Relaxed structures from a DFT study of interstitial O in amorphous InGaZnO4

They can include metastable forms and reference structures, such as a clean host or a free molecule. Learned potentials proposed many of the starting structures, and made any amorphous part.

A periodic cell (Ga24In24O97Zn24, charge -2), relaxed in HSE06:
169
Lattice="12.9229 0 0 0 12.9229 0 0 0 12.9229" pbc="T T T"
Ga 2.823 9.63 0.014
O 5.819 0.677 0.098
O 8.559 8.378 0.141
Ga 7.094 4.986 0.217
O 2.423 7.848 0.238
Ga 12.79 10.94 0.182
O 9.602 2.796 0.255
O 1.485 3.712 0.618
In 3.794 0.46 0.661
O 8.859 5.507 0.699
O 0.356 6.089 0.674
O 11.441 9.832 0.678
O 10.969 0.238 0.943
Ga 9.756 7.089 0.939
O 6.508 10.482 1.109
Ga 3.258 4.075 1.158
O 3.386 10.982 1.195
O 4.962 7.973 1.52
In 6.965 8.495 1.497
O 8.106 12.908 1.463
Ga 0.036 0.75 1.58
O 12.127 2.507 1.702
O 6.927 3.789 1.658
O 0.326 11.805 1.666
Zn 6.6 1.102 1.839
Ga 1.624 7.033 1.765
O 2.014 0.869 1.911
In 9.253 3.9 1.987
Ga 5.08 11.027 2.066
In 0.088 4.548 2.156
O 2.906 5.721 2.167
Ga 9.713 0.017 2.268
O 10.458 7.725 2.478
Zn 2.1 11.797 2.481
O 4.887 12.808 2.458
Zn 11.02 9.615 2.57
O 3.616 3.274 2.808
O 2.263 8.544 2.796
O 11.021 4.589 2.954
O 7.438 7.281 3.022
Ga 4.061 8.388 3.028
O 0.362 6.494 3.18
O 10.262 11.431 3.191
O 9.634 1.491 3.42
O 12.679 0.763 3.55
Ga 6.707 3.681 3.526
O 4.877 9.983 3.536
O 6.494 1.817 3.666
In 2.081 2.114 3.657
In 11.474 2.482 3.827
Zn 3.759 5.038 3.783
Zn 11.286 6.49 3.772
O 0.544 3.462 3.947
O 8.453 4.204 3.877
O 12.331 9.819 4.095
O 5.662 4.968 4.229
Zn 5.013 0.626 4.311
Ga 6.364 6.679 4.329
Zn 1.353 9.388 4.261
O 1.717 11.327 4.279
O 4.646 7.442 4.473
In 12.489 11.924 4.525
Zn 8.17 1.336 4.743
O 7.934 9.812 4.769
Zn 9.173 11.261 4.761
O 3.225 1.028 4.893
Zn 1.016 6.407 4.986
Zn 5.987 10.216 5.092
O 2.792 5.526 5.442
O 10.325 7.742 5.425
Zn 9.22 3.988 5.633
O 12.239 5.733 5.63
O 5.087 12.058 5.596
O 1.67 8.102 5.71
Ga 8.575 8.34 5.657
Zn 11.452 9.295 5.711
O 11.027 2.961 5.842
O 8.158 12.587 5.834
O 7.166 7.177 5.905
O 7.767 2.738 5.982
Zn 12.839 3.929 6.007
Zn 3.491 7.376 5.988
O 10.872 11.542 5.985
In 2.757 12.252 5.979
O 0.604 12.787 6.377
O 1.69 3.037 6.45
Ga 2.861 4.375 6.864
Zn 10.9 6.328 6.862
Zn 6.467 12.048 6.944
O 5.9 9.873 7.027
O 2.541 10.508 7.021
Zn 1.283 9.101 7.335
O 4.504 3.736 7.356
O 9.599 4.91 7.352
O 12.326 9.614 7.399
O 8.694 8.76 7.49
In 9.386 12.418 7.552
Ga 7.595 2.213 7.68
In 12.348 11.712 7.75
In 0.967 1.584 7.767
O 4.112 7.796 7.784
Zn 4.14 9.918 7.798
O 2.931 0.586 7.905
O 6.224 0.989 7.924
In 6.628 8.089 7.874
O 9.226 1.466 8.117
In 10.773 2.827 8.105
O 12.68 3.551 8.12
O 2.267 5.412 8.303
In 4.414 1.955 8.387
O 11.96 0.869 8.462
O 11.301 7.195 8.52
In 10.402 9.104 8.642
Zn 5.678 4.66 8.662
O 6.837 6.18 8.666
O 7.615 11.837 8.665
O 7.35 3.602 8.82
Ga 8.455 5.115 8.831
O 10.501 11.227 8.793
Ga 2.962 7.008 8.986
O 1.451 8.106 9.09
Zn 0.802 4.564 9.305
O 0.835 11.786 9.426
O 4.053 10.837 9.524
Ga 12.712 7.498 9.649
Ga 6.492 0.004 9.765
O 1.378 1.58 9.92
O 9.969 3.787 9.875
O 6.369 8.749 9.948
In 2.863 12.544 9.887
O 4.771 0.759 10.109
O 4.65 3.534 10.064
Zn 8.252 10.793 10.22
O 8.919 6.105 10.331
O 11.956 9.018 10.392
O 9.114 9.066 10.351
In 12.553 0.494 10.479
O 12.806 5.889 10.521
O 3.777 6.483 10.527
Zn 0.473 10.253 10.451
Ga 5.27 10.07 10.652
O 7.399 1.233 10.755
O 1.853 4.182 10.988
Ga 3.64 4.714 11.015
O 6.472 11.435 11.033
In 10.719 5.43 11.115
In 7.702 7.575 11.077
In 8.818 2.619 11.179
O 10.597 1.229 11.28
In 5.634 2.243 11.609
O 11.939 11.7 11.61
O 7.097 3.75 11.798
O 2.621 0.1 11.907
In 1.884 2.142 11.934
O 4.333 9.23 11.95
In 10.397 9.214 11.973
O 9.089 11.332 11.977
O 11.919 4.007 12.104
Ga 0.607 4.958 12.216
O 1.293 10.252 12.18
Ga 10.369 12.555 12.225
O 10.78 7.127 12.322
O 0.059 1.297 12.505
O 6.466 6.641 12.513
In 4.354 7.148 12.605
O 4.181 5.042 12.747
O 3.787 2.505 12.816
Ga 11.386 2.364 12.869
Zn 7.28 11.921 12.881
